Relaxed structures: amorphous Ge32Se42.2Te25.8

A learned potential made each cell by melting and quenching, and set its density. DFT then relaxed only the atoms.

A cell of the glass (Ge26Se34Te21), relaxed in r2SCAN-D3:
81
Lattice="13.8192 0 0 0 13.8192 0 0 0 13.8192" pbc="T T T"
Ge 0.204 1.325 0.058
Te 11.656 2.917 0.25
Ge 1.392 9.507 0.345
Ge 7.677 8.098 0.435
Ge 1.885 5.179 0.508
Se 5.559 6.946 0.612
Se 3.68 10.435 0.679
Te 9.38 6.201 0.799
Ge 12.342 12.289 0.876
Te 12.074 9.684 1.012
Se 10.029 13.044 0.964
Ge 7.145 1.977 1.68
Se 1.994 7.356 1.72
Ge 3.656 2.229 1.842
Se 5.497 3.659 1.776
Ge 4.227 8.458 1.814
Se 7.813 9.934 1.887
Se 1.765 3.616 2.321
Te 6.189 13.546 2.612
Te 13.734 13.659 2.635
Ge 10.035 9.449 2.689
Se 8.858 2.971 2.935
Ge 11.195 1.244 2.975
Se 10.267 7.247 3.318
Se 3.997 0.61 3.585
Te 12.15 3.83 3.91
Se 10.352 11.431 4.017
Ge 4.738 8.538 4.285
Te 6.667 6.815 4.692
Se 5.468 10.741 4.732
Te 0.143 11.387 4.916
Ge 8.305 1.636 5.033
Te 0.249 5.716 4.966
Se 5.036 4.88 5.129
Se 10.507 0.576 5.213
Se 0.965 1.388 5.798
Te 2.715 7.976 5.895
Se 8.698 8.888 6.216
Ge 10.39 10.56 6.216
Te 3.237 2.333 6.392
Ge 11.588 3.76 6.472
Te 8.945 4.045 6.502
Te 12.839 9.42 6.62
Ge 6.863 10.359 6.637
Ge 0.999 12.995 6.84
Se 12.553 5.877 7.04
Ge 4.118 6.032 6.995
Se 7.536 12.594 7.071
Se 3.133 12.504 7.648
Se 12.27 2.113 8.09
Te 9.818 12.217 8.135
Te 2.692 4.277 8.33
Ge 5.723 7.276 8.492
Se 5.568 9.652 8.457
Se 13.237 12.793 8.66
Te 8.331 2.712 8.833
Se 7.968 6.661 8.903
Ge 13.524 10.466 9.078
Ge 10.718 2.636 9.805
Te 2.153 9.858 9.759
Te 4.671 1.634 10.062
Ge 2.601 12.773 10.07
Se 0.944 6.553 10.159
Se 11.25 4.798 10.697
Se 4.879 7.002 10.7
Te 5.171 12.903 10.886
Se 10.477 0.592 11.042
Te 0.741 2.353 10.956
Te 12.204 9.589 11.091
Ge 7.243 6.904 11.161
Ge 13.588 4.806 11.274
Ge 0.795 8.505 11.681
Ge 3.154 2.485 12.028
Se 7.897 8.991 12.077
Se 7.824 5.137 12.54
Se 3.535 4.757 12.688
Se 13.397 12.992 12.732
Se 7.66 1.623 13.211
Ge 9.99 1.156 13.317
Se 13.492 5.569 13.578
Se 3.437 0.847 13.739

A cell of the glass (Ge26Se34Te21), relaxed in r2SCAN-D3:
81
Lattice="13.8192 0 0 0 13.8192 0 0 0 13.8192" pbc="T T T"
Ge 6.187 5.667 0.295
Te 2.084 5.807 0.288
Te 3.774 9.6 0.344
Se 11.951 3.921 0.446
Ge 7.715 12.903 0.438
Te 1.365 12.575 0.482
Te 10.812 8.004 0.827
Ge 4.664 3.726 1.103
Ge 10.21 5.399 1.084
Ge 2.939 0.742 1.427
Ge 8.96 9.985 1.927
Se 6.608 2.405 1.95
Se 6.745 7.246 2.015
Ge 12.99 0.669 2.382
Ge 4.597 8.225 2.389
Se 11.09 11.454 2.385
Se 1.084 2.279 2.478
Ge 2.974 6.339 2.676
Se 7.53 12.896 2.824
Se 4.121 4.401 3.397
Te 9.314 4.864 3.437
Te 10.763 1.711 3.614
Ge 9.786 12.919 3.641
Te 13.574 8.939 3.655
Te 2.986 11.381 3.835
Te 9.838 7.49 4.028
Te 0.768 6.403 4.161
Te 13.783 13.024 4.44
Te 5.161 9.632 4.48
Ge 1.379 1.378 4.724
Se 3.678 1.199 5.279
Ge 7.504 7.761 5.55
Te 11.773 8.949 5.837
Se 9.42 12.048 5.8
Se 8.254 1.944 5.875
Ge 3.365 12.737 5.986
Ge 11.862 2.615 6.081
Se 0.415 3.033 6.103
Se 7.328 5.439 6.292
Te 11.499 5.097 6.796
Se 3.782 5.926 6.974
Ge 1.45 6.464 7.023
Ge 9.358 0.261 7.055
Se 2.033 8.967 7.148
Se 12.666 10.986 7.156
Se 5.103 11.94 7.387
Se 11.614 0.868 7.609
Te 8.832 8.997 7.603
Se 1.646 12.948 7.686
Ge 9.085 5.198 7.867
Ge 7.127 2.109 8.211
Ge 3.987 7.852 8.526
Ge 0.183 9.618 8.524
Se 8.164 13.746 9.004
Ge 3.543 12.642 9.07
Se 8.81 7.093 9.277
Se 12.618 7.818 9.282
Se 8.891 3.463 9.4
Se 4.601 0.815 9.807
Te 2.139 7.28 10.531
Te 10.786 11.409 10.45
Ge 0.771 10.847 10.622
Te 13.063 13.038 10.562
Te 0.19 3.768 10.727
Se 1.397 1.607 11.042
Se 3.09 11.289 10.965
Ge 11.899 9.152 11.131
Se 6.396 2.762 11.823
Te 11.499 3.442 11.751
Se 5.734 6.752 12.062
Se 10.254 7.753 12.106
Ge 4.831 1.041 12.152
Se 13.748 9.684 12.541
Ge 3.538 7.431 12.667
Se 2.918 2.236 13.111
Se 8.466 4.851 13.26
Se 5.441 12.919 13.349
Se 9.266 0.758 13.479
Se 8.354 10.828 13.468
Te 12.875 0.009 13.63
Ge 7.724 2.522 13.759

A cell of the glass (Ge26Se34Te21), relaxed in r2SCAN-D3:
81
Lattice="13.8192 0 0 0 13.8192 0 0 0 13.8192" pbc="T T T"
Se 4.894 0.948 0.049
Ge 10.009 6.67 0.403
Ge 2.826 4.699 0.467
Ge 3.657 8.737 0.645
Se 11.968 1.496 0.684
Ge 6.368 2.684 0.701
Se 12.109 5.517 0.692
Se 9.366 12.622 0.978
Ge 9.627 1.14 1.053
Te 11.002 8.944 1.227
Se 8.302 5.901 1.832
Te 2.449 13.583 2.526
Ge 7.308 8.066 2.701
Se 2.721 4.205 2.837
Se 2.039 9.247 2.765
Te 0.283 3.478 2.947
Se 6.545 2.598 3.066
Se 5.156 6.688 3.153
Ge 8.803 1.826 3.31
Se 12.538 13.612 3.444
Te 11.638 8.043 3.734
Ge 1.7 11.494 3.845
Ge 0.667 1.087 3.934
Se 10.502 3.427 3.922
Se 6.156 11.553 3.896
Ge 3.759 8.241 4.178
Se 13.251 11.722 4.617
Se 8.804 0.046 4.948
Se 7.836 7.699 5.099
Te 9.731 9.38 5.159
Ge 4.654 10.277 5.174
Ge 6.626 13.132 5.612
Se 4.919 0.911 5.928
Se 2.765 11.39 5.971
Te 2.414 7.086 6.107
Se 1.47 1.096 6.177
Ge 11.065 3.089 6.238
Te 7.337 4.149 6.255
Se 13.106 4.285 6.508
Ge 4.763 5.214 6.845
Te 13.464 8.839 6.877
Te 11.181 0.61 7.063
Se 5.672 9.687 7.271
Ge 6.016 2.27 7.539
Ge 9.544 4.338 7.699
Ge 13.606 0.682 7.842
Ge 6.399 12.027 7.893
Se 10.111 6.607 7.975
Ge 3.802 8.181 8.121
Te 11.961 10.805 8.113
Se 4.027 3.28 8.384
Se 8.586 11.216 8.419
Se 5.492 6.67 8.711
Ge 13.216 4.475 8.91
Te 0.217 12.287 9.133
Se 1.444 5.69 9.153
Ge 0.497 7.87 9.161
Te 7.479 1.342 9.45
Se 10.018 3.409 9.751
Se 2.475 9.174 9.784
Te 0.163 2.203 9.927
Ge 11.239 5.835 9.961
Ge 5.681 13.344 9.952
Se 3.441 0.298 10.414
Se 12.565 7.82 10.725
Ge 8.76 11.773 10.714
Te 4.976 4.185 10.95
Se 10.252 13.604 11.044
Se 6.599 12.005 11.681
Te 9.276 6.441 11.757
Ge 3.863 2.07 12.033
Se 9.979 10.185 12.001
Te 0.244 10.202 12.473
Ge 10.806 12.227 12.917
Se 1.818 2.955 12.963
Te 12.061 3.534 12.974
Te 8.513 2.688 13.144
Te 2.828 10.872 13.086
Te 1.808 6.986 13.576
Se 13.062 12.308 13.613
Te 5.398 5.023 13.741

A cell of the glass (Ge25Se33Te20), relaxed in r2SCAN-D3:
78
Lattice="13.6448 0 0 0 13.6448 0 0 0 13.6448" pbc="T T T"
Se 5.568 0.059 0.126
Se 6.166 6.06 0.346
Se 3.228 3.177 0.535
Se 12.678 6.137 1.038
Ge 8.212 4.904 1.215
Te 13.2 3.603 1.346
Te 10.091 0.763 1.503
Ge 5.076 4.161 1.562
Se 0.604 0.68 1.714
Ge 12.247 12.924 1.741
Se 7.093 2.839 1.847
Se 3.36 8.513 1.82
Ge 5.284 7.263 2.367
Se 9.529 6.031 2.768
Se 6.814 8.783 3.279
Se 4.521 5.336 3.547
Se 12.232 11.464 3.501
Te 1.543 10.976 3.589
Te 4.546 11.496 3.668
Ge 1.549 13.522 3.731
Te 4.05 0.565 3.82
Te 8.209 12.165 3.807
Te 1.359 3.723 4.366
Ge 8.242 7.249 4.436
Te 13.594 6.006 4.931
Te 10.286 8.667 5.163
Se 0.164 0.654 5.591
Te 11.346 4.527 5.652
Se 3.596 7.428 5.831
Ge 8.896 10.844 5.815
Se 7.266 5.767 6.006
Te 6.738 1.084 6.121
Ge 1.404 2.682 6.854
Te 13.19 10.435 6.901
Se 9.986 12.53 7.139
Te 9.192 2.193 7.244
Ge 2.551 5.591 7.188
Te 3.448 12.171 7.174
Ge 0.897 12.624 7.163
Se 7.158 10.002 7.267
Ge 2.504 9.17 7.39
Te 4.991 2.359 7.749
Ge 5.706 7.38 7.685
Te 12.64 3.417 7.814
Ge 9.05 5.895 7.898
Se 10.773 8.662 8.531
Se 1.248 7.168 8.727
Se 8.109 3.81 8.818
Ge 4.165 0.239 9.066
Se 4.442 5.47 9.088
Ge 8.483 9.146 9.078
Se 4.206 9.317 9.322
Ge 12.585 11.202 9.344
Se 0.048 13.366 9.262
Ge 10.276 12.098 9.483
Se 7.567 7.107 9.77
Ge 3.252 7.308 10.023
Se 6.044 12.738 10.039
Te 10.01 0.858 10.505
Se 12.129 5.925 10.831
Ge 11.545 8.234 10.769
Se 8.743 10.795 10.76
Te 2.487 0.932 11.024
Se 13.451 9.661 10.965
Se 6.16 3.027 11.589
Ge 5.112 11.966 12.07
Te 12.988 2.696 12.398
Se 3.008 7.132 12.359
Te 2.593 11.508 12.445
Ge 4.389 1.859 12.549
Se 10.176 8.307 12.728
Ge 11.255 0.72 12.796
Se 6.038 9.899 12.803
Ge 7.61 1.569 12.958
Se 9.5 4.335 12.992
Ge 11.113 6.141 12.956
Se 12.323 12.256 13.064
Ge 3.75 9.251 13.194

A cell of the glass (Ge26Se34Te21), relaxed in r2SCAN-D3:
81
Lattice="13.8192 0 0 0 13.8192 0 0 0 13.8192" pbc="T T T"
Se 1.79 10.966 0.153
Se 10.297 6.674 0.272
Se 2.587 0.579 0.414
Se 6.473 6.248 0.508
Ge 5.643 8.443 0.573
Te 9.887 1.697 1.049
Ge 11.664 8.558 1.104
Ge 12.477 1.983 1.164
Se 5.553 12.009 1.194
Se 7.696 9.423 1.356
Ge 12.032 5.381 1.604
Se 7.272 3.406 1.704
Ge 8.303 7.114 1.755
Ge 4.864 3.457 1.968
Se 3.818 8.635 2.101
Se 13.258 7.284 2.322
Te 3.268 5.382 2.747
Te 10.508 10.219 2.737
Ge 4.432 10.79 2.879
Te 13.061 11.166 3.249
Te 4.34 1.275 3.282
Se 13.239 2.297 3.296
Te 11.045 4.059 3.607
Te 2.319 12.116 3.613
Te 8.193 13.512 3.877
Te 9.118 6.273 4.008
Se 6.312 7.877 4.825
Ge 4.343 6.472 4.875
Ge 5.719 10.21 4.912
Te 6.494 1.557 4.972
Te 8.131 11.104 5.255
Ge 12.821 10.518 5.785
Te 2.643 8.126 5.937
Se 4.82 4.505 6.082
Se 12.287 8.307 6.066
Ge 2.838 12.326 6.128
Te 0.465 4.982 6.186
Se 11.13 12.144 6.377
Se 4.812 11.288 6.871
Te 12.214 1.205 6.993
Te 2.791 0.87 7.157
Se 0.888 11.327 7.288
Ge 0.404 7.338 7.422
Se 8.438 4.362 7.934
Ge 6.144 5.112 7.965
Ge 0.505 13.782 8.026
Te 12.769 3.644 8.084
Te 8.527 9.894 8.499
Se 6.06 7.333 8.599
Ge 10.482 11.618 8.628
Ge 3.709 8.102 8.667
Se 7.866 0.646 8.899
Se 5.262 3.37 9.369
Se 2.642 5.959 9.469
Ge 7.584 2.929 9.618
Se 12.393 10.651 9.653
Ge 9.792 13.602 9.986
Te 12.48 6.567 10.336
Se 1.528 9.486 10.566
Te 0.489 13.687 10.615
Se 11.006 1.62 10.804
Te 1.359 2.481 10.786
Ge 1.153 7.138 10.837
Ge 5.19 0.618 10.902
Te 8.95 8.741 11.003
Ge 11.524 8.897 11.041
Se 4.315 12.229 11.325
Se 8.191 3.975 11.696
Se 9.61 12.34 12.034
Se 4.878 8.994 12.237
Ge 3.391 1.711 12.282
Ge 2.538 9.125 12.685
Ge 10.811 0.374 12.848
Se 6.711 0.604 12.908
Se 12.481 9.752 13.053
Ge 6.772 2.879 13.237
Se 1.652 6.988 13.172
Se 4.428 3.743 13.307
Ge 3.661 12.375 13.576
Se 13.01 0.011 13.735
Se 13.02 4.024 13.752

A cell of the glass (Ge26Se35Te21), relaxed in r2SCAN-D3:
82
Lattice="13.877 0 0 0 13.877 0 0 0 13.877" pbc="T T T"
Te 0.822 9.23 0.005
Se 10.425 13.065 0.134
Ge 5.175 13.197 0.132
Se 12.285 5.041 0.15
Te 11.996 9.345 0.402
Te 8.353 10.216 0.592
Se 4.991 1.571 0.732
Te 6.092 8.651 0.651
Ge 11.852 1.191 0.772
Ge 10.165 4.17 0.941
Te 8.092 5.777 1.075
Se 13.737 13.201 1.395
Ge 11.777 11.735 1.496
Te 7.482 1.621 1.648
Ge 4.44 10.504 1.608
Se 3.034 6.566 1.665
Te 1.138 2.88 2.054
Ge 1.656 8.396 2.326
Se 5.806 12.301 2.313
Te 10.408 2.438 2.861
Se 4.931 3.885 3.135
Ge 9.063 10.086 3.133
Ge 0.951 0.615 3.214
Se 13.569 7.764 3.477
Se 3.018 9.975 3.462
Ge 7.896 6.513 3.562
Ge 4.176 6.032 3.67
Se 10.942 11.473 3.697
Se 7.052 1.134 4.107
Se 9.695 7.998 4.074
Se 5.865 7.53 4.356
Te 3.083 13.75 4.505
Te 7.119 10.982 4.602
Ge 6.539 3.331 4.797
Se 13.381 0.795 5.125
Ge 1.249 3.34 5.052
Se 8.407 4.796 5.145
Ge 0.426 6.58 5.39
Se 13.061 4.614 5.57
Se 2.718 5.777 5.576
Ge 1.437 0.191 6.512
Se 9.341 13.362 6.46
Se 5.199 3.112 6.733
Se 7.602 9.84 6.958
Se 10.641 6.814 7.425
Se 0.575 7.853 7.367
Se 1.491 11.914 7.508
Te 2.063 2.391 7.831
Te 11.582 10.818 7.935
Te 6.853 6.02 8.027
Ge 9.998 0.833 8.221
Se 12.375 1.21 8.168
Ge 8.664 7.87 8.188
Ge 12.283 8.345 8.248
Te 6.182 13.334 8.203
Se 8.805 2.898 8.283
Ge 8.864 11.602 8.283
Ge 6.547 2.068 8.421
Se 2.776 5.406 9.286
Te 12.745 4.718 9.805
Ge 1.617 11.99 9.87
Ge 1.273 3.685 10.086
Te 5.029 9.977 10.187
Ge 12.319 0.332 10.356
Te 8.645 9.06 10.44
Te 2.229 9.539 10.373
Se 5.561 2.543 10.527
Se 6.221 6.499 10.506
Ge 5.112 12.549 10.462
Se 9.987 13.801 10.481
Ge 4.636 4.752 10.622
Ge 11.178 10.52 10.686
Te 12.701 8.297 10.786
Se 3.017 13.656 10.81
Se 13.475 12.248 11.136
Se 13.264 1.682 12.104
Ge 11.944 3.736 12.064
Se 6.707 13.062 12.182
Te 9.497 2.998 12.554
Te 1.966 3.149 12.612
Se 3.944 4.831 12.858
Se 3.284 11.743 13.78
